Relaxed structures from a DFT study of interstitial F in amorphous Ga-Zn oxide (Ga:Zn = 5:1)

They can include metastable forms and reference structures, such as a clean host or a free molecule. Learned potentials proposed many of the starting structures, and made any amorphous part.

A periodic cell (FGa60O102Zn12, charge -1), relaxed in r2SCAN:
175
Lattice="12.78 0 0 0 12.78 0 0 0 12.78" pbc="T T T"
O 12.117 0.047 0.015
Zn 9.498 3.873 0.172
Ga 9.961 8.694 0.248
O 12.034 5.356 0.305
O 6.798 5.184 0.468
Ga 0.926 6.088 0.452
O 1.756 4.438 0.564
O 10.79 10.385 0.594
O 4.987 2.243 0.719
Ga 7.194 9.25 0.663
O 0.697 9.465 0.72
O 8.257 2.4 0.807
O 8.355 7.793 0.802
O 10.972 2.663 0.921
Ga 0.058 3.396 0.963
O 2.269 12.617 0.954
Zn 4.882 4.299 1.296
Ga 8.058 12.352 1.355
Ga 0.552 0.142 1.472
Zn 4.075 0.537 1.485
Ga 7.984 6.144 1.472
Ga 6.604 2.207 1.587
O 9.545 5.238 1.564
Ga 4.579 7.53 1.567
O 10.974 8.197 1.793
O 7.808 10.598 1.838
O 1.248 6.778 2.118
O 6.111 8.408 2.101
Ga 1.494 8.648 2.102
O 9.516 0.246 2.232
O 0.76 1.925 2.174
O 3.339 8.805 2.178
Ga 11.695 9.952 2.225
O 6.714 0.499 2.252
Ga 9.686 2.119 2.255
O 4.347 5.902 2.269
Zn 10.896 6.36 2.259
O 12.365 11.867 2.629
O 12.639 4.355 2.704
O 6.042 3.482 2.776
O 4.526 11.934 2.911
O 3.823 1.788 3.206
O 7.303 6.195 3.195
Ga 1.392 5.359 3.28
O 0.327 9.251 3.387
O 8.719 3.269 3.454
Ga 8.541 10.399 3.512
O 10.34 10.606 3.487
O 11.003 1.679 3.643
Ga 2.069 1.966 3.564
Ga 10.84 12.477 3.562
O 2.77 4.284 3.823
Ga 6.707 7.904 3.843
Ga 12.251 2.954 3.917
Ga 7.16 4.498 3.904
Ga 5.957 12.686 3.914
Ga 3.814 9.039 3.974
O 8.409 8.667 4.103
Zn 4.225 5.736 4.246
O 10.731 6.565 4.254
Ga 3.287 12.01 4.257
O 1.777 0.268 4.413
Ga 4.91 2.76 4.371
O 7.44 11.606 4.448
O 3.219 7.409 4.577
O 5.489 9.319 4.599
O 2.67 10.31 4.631
O 6.37 1.585 4.782
O 1.002 2.714 4.889
O 5.541 4.443 4.985
O 0.865 5.648 5.036
Ga 0.906 9.82 5.033
Ga 9.442 3.545 5.11
Ga 9.842 7.96 5.073
O 11.228 3.888 5.249
Ga 11.854 5.615 5.329
O 10.374 12.431 5.421
O 8.18 4.82 5.526
O 6.223 7.182 5.533
O 4.572 12.581 5.455
Ga 2.165 4.087 5.705
O 0.093 11.244 5.78
O 3.696 2.641 5.931
O 11.201 8.914 5.88
Ga 0.844 0.098 6.08
O 9.044 2.145 6.213
O 1.124 8.366 6.196
Ga 7.501 11.346 6.261
Ga 7.245 1.615 6.433
O 3.361 5.439 6.354
Ga 2.619 7.164 6.353
Zn 10.954 10.813 6.437
Ga 7.446 6.197 6.517
Ga 5.52 8.788 6.47
Ga 10.444 0.99 6.628
O 8.906 7.382 6.611
O 8.915 10.269 6.618
Ga 3.917 0.977 6.736
O 12.314 1.316 6.796
Zn 4.983 4.38 6.98
O 11.725 6.24 7.05
Ga 12.321 7.993 7.037
O 5.995 10.55 6.998
O 3.839 8.365 7.23
O 7.229 0.016 7.322
O 2.232 0.306 7.265
O 6.237 2.748 7.375
O 1.358 3.948 7.379
Ga 8.464 8.855 7.688
Ga 0.065 2.704 7.942
O 6.313 5.668 7.886
O 6.722 8.325 7.969
F 1.597 6.624 8.057
O 11.754 11.315 8.27
O 4.527 0.334 8.384
O 9.941 0.864 8.39
O 11.248 3.569 8.447
O 1.863 10.544 8.36
Ga 5.755 11.675 8.486
Ga 11.221 5.396 8.606
O 12.079 8.582 8.722
Ga 3.228 9.205 8.825
Ga 2.562 3.78 8.879
O 4.395 3.76 8.866
Ga 2.853 12.109 8.869
Ga 5.936 7.072 9.049
O 9.663 6.305 9.073
Ga 0.215 10.171 9.088
O 1.365 2.376 9.202
Ga 6.19 3.026 9.17
Zn 9.671 2.596 9.309
O 9.107 9.323 9.31
O 4.247 10.745 9.309
O 8.008 3.708 9.386
Ga 11.061 12.583 9.366
Zn 10.504 8.107 9.768
O 4.582 8.033 9.858
O 1.815 8.458 9.865
O 12.285 5.954 10.035
Ga 1.297 6.663 9.996
O 6.963 11.426 9.983
Ga 8.436 5.34 10.08
O 2.202 5.037 10.234
O 12.179 0.909 10.28
O 6.85 6.295 10.509
Ga 8.626 10.63 10.534
O 2.103 12.614 10.484
O 6.308 1.972 10.652
O 10.201 11.648 10.747
Ga 1.255 1.473 10.8
O 0.043 10.304 10.963
O 9.765 2.056 11.196
O 2.871 2.38 11.356
O 9.664 4.996 11.417
Ga 4.546 8.946 11.48
Zn 7.95 1.602 11.63
Zn 4.653 1.739 11.615
Ga 11.194 6.003 11.598
O 10.795 7.785 11.632
Ga 6.148 11.713 11.668
Ga 2.744 4.132 11.794
Ga 1.31 9.1 11.761
Ga 11.396 1.594 11.936
O 1.292 7.185 11.88
O 3.018 9.831 11.902
Ga 5.752 5.904 11.96
Ga 11.576 11.241 12.003
O 0.217 2.559 12.054
O 4.446 4.66 12.132
O 8.534 9.696 12.076
Zn 2.868 11.766 12.086
O 4.663 12.596 12.158
O 5.874 9.964 12.287
O 7.658 12.558 12.368
O 4.842 7.435 12.529

A periodic cell (FGa60O102Zn12, charge -1), relaxed in HSE06:
175
Lattice="12.78 0 0 0 12.78 0 0 0 12.78" pbc="T T T"
O 12.106 0.041 0.013
Zn 9.508 3.892 0.197
Ga 9.963 8.697 0.244
O 12.037 5.337 0.283
O 1.75 4.434 0.549
O 6.793 5.204 0.47
Ga 0.915 6.079 0.45
O 10.809 10.376 0.58
O 4.997 2.239 0.725
Ga 7.197 9.262 0.668
O 0.713 9.45 0.71
O 8.254 2.407 0.808
O 8.352 7.808 0.807
O 10.969 2.664 0.916
O 2.263 12.618 0.949
Ga 0.059 3.389 0.955
Zn 4.892 4.305 1.298
Ga 8.056 12.357 1.36
Ga 0.547 0.142 1.46
Zn 4.061 0.551 1.49
Ga 7.971 6.163 1.473
Ga 6.608 2.207 1.597
O 9.534 5.269 1.57
Ga 4.587 7.533 1.57
O 10.97 8.212 1.792
O 7.81 10.605 1.842
O 1.24 6.768 2.115
O 6.112 8.413 2.107
Ga 1.489 8.636 2.096
O 9.514 0.252 2.23
O 0.761 1.914 2.168
O 3.333 8.786 2.188
Ga 11.691 9.961 2.223
O 6.725 0.504 2.264
Ga 9.685 2.119 2.25
O 4.358 5.91 2.269
Zn 10.859 6.394 2.292
O 12.359 11.872 2.62
O 12.643 4.341 2.691
O 6.043 3.48 2.779
O 4.524 11.957 2.916
O 3.805 1.807 3.209
O 7.296 6.202 3.197
Ga 1.374 5.352 3.279
O 8.716 3.272 3.443
O 0.332 9.261 3.376
Ga 8.54 10.401 3.513
O 10.334 10.618 3.475
O 11.004 1.684 3.63
Ga 2.053 1.95 3.566
Ga 10.839 12.484 3.552
O 2.762 4.304 3.831
Ga 6.709 7.912 3.848
Ga 12.243 2.961 3.913
Ga 7.148 4.505 3.901
Ga 5.959 12.688 3.917
Ga 3.81 9.031 3.976
O 8.411 8.675 4.114
Zn 4.21 5.731 4.241
O 10.721 6.579 4.276
Ga 3.289 12.008 4.261
O 1.781 0.264 4.43
Ga 4.902 2.756 4.38
O 7.434 11.6 4.452
O 3.225 7.411 4.591
O 5.479 9.311 4.606
O 2.67 10.309 4.617
O 6.359 1.581 4.789
O 0.997 2.724 4.873
O 5.533 4.439 4.981
O 0.842 5.637 5.028
Ga 0.912 9.814 5.025
Ga 9.427 3.542 5.099
Ga 9.833 7.968 5.098
O 11.209 3.896 5.231
Ga 11.841 5.615 5.337
O 10.4 12.436 5.415
O 8.171 4.821 5.517
O 6.233 7.193 5.535
O 4.569 12.578 5.456
Ga 2.162 4.093 5.699
O 0.11 11.23 5.789
O 3.696 2.631 5.935
O 11.196 8.911 5.896
Ga 0.845 0.086 6.092
O 9.043 2.135 6.193
O 1.123 8.359 6.184
Ga 7.497 11.342 6.262
Ga 7.245 1.611 6.432
O 3.35 5.44 6.36
Ga 2.625 7.167 6.36
Zn 10.96 10.815 6.437
Ga 7.441 6.196 6.513
Ga 5.516 8.787 6.474
Ga 10.452 0.996 6.617
O 8.896 7.383 6.624
O 8.907 10.268 6.625
Ga 3.909 0.966 6.734
O 12.323 1.319 6.791
Zn 4.98 4.378 6.98
Ga 12.329 7.993 7.04
O 6.001 10.544 7.005
O 11.723 6.245 7.052
O 3.838 8.367 7.238
O 7.231 0.013 7.313
O 2.233 0.293 7.271
O 6.255 2.752 7.378
O 1.371 3.932 7.374
Ga 8.453 8.859 7.692
Ga 0.07 2.705 7.937
O 6.31 5.678 7.881
O 6.717 8.326 7.97
F 1.583 6.629 8.058
O 11.755 11.324 8.273
O 4.528 0.319 8.374
O 9.956 0.873 8.377
O 11.262 3.575 8.442
O 1.862 10.536 8.382
Ga 5.753 11.666 8.489
Ga 11.229 5.397 8.607
O 12.085 8.591 8.719
Ga 3.229 9.201 8.835
O 4.397 3.748 8.86
Ga 2.567 3.774 8.878
Ga 2.857 12.101 8.872
O 9.673 6.294 9.084
Ga 5.944 7.073 9.052
Ga 0.208 10.182 9.09
O 1.358 2.384 9.204
Ga 6.198 3.028 9.166
Zn 9.681 2.601 9.307
O 9.1 9.314 9.312
O 4.247 10.741 9.301
O 8.014 3.713 9.383
Ga 11.057 12.589 9.365
Zn 10.508 8.104 9.765
O 4.599 8.036 9.864
O 1.836 8.438 9.877
O 12.286 5.955 10.035
Ga 1.301 6.654 10.003
O 6.964 11.422 9.986
Ga 8.441 5.336 10.085
O 2.209 5.033 10.229
O 12.187 0.893 10.283
O 6.847 6.28 10.505
Ga 8.627 10.623 10.532
O 2.113 12.621 10.481
O 6.315 1.988 10.652
O 10.206 11.636 10.734
Ga 1.263 1.474 10.794
O 0.051 10.3 10.962
O 9.774 2.032 11.183
O 2.879 2.389 11.341
O 9.664 4.988 11.419
Ga 4.553 8.945 11.484
Zn 7.956 1.604 11.636
Zn 4.662 1.739 11.619
Ga 11.191 5.997 11.592
O 10.776 7.772 11.632
Ga 6.155 11.711 11.671
Ga 2.748 4.133 11.79
Ga 1.32 9.09 11.755
Ga 11.399 1.587 11.93
O 1.282 7.176 11.881
O 3.025 9.827 11.893
Ga 5.749 5.909 11.959
Ga 11.581 11.239 11.991
O 0.223 2.535 12.061
O 4.442 4.671 12.138
O 8.537 9.705 12.081
Zn 2.878 11.766 12.084
O 4.671 12.594 12.147
O 5.883 9.963 12.285
O 7.653 12.561 12.378
O 4.851 7.44 12.534
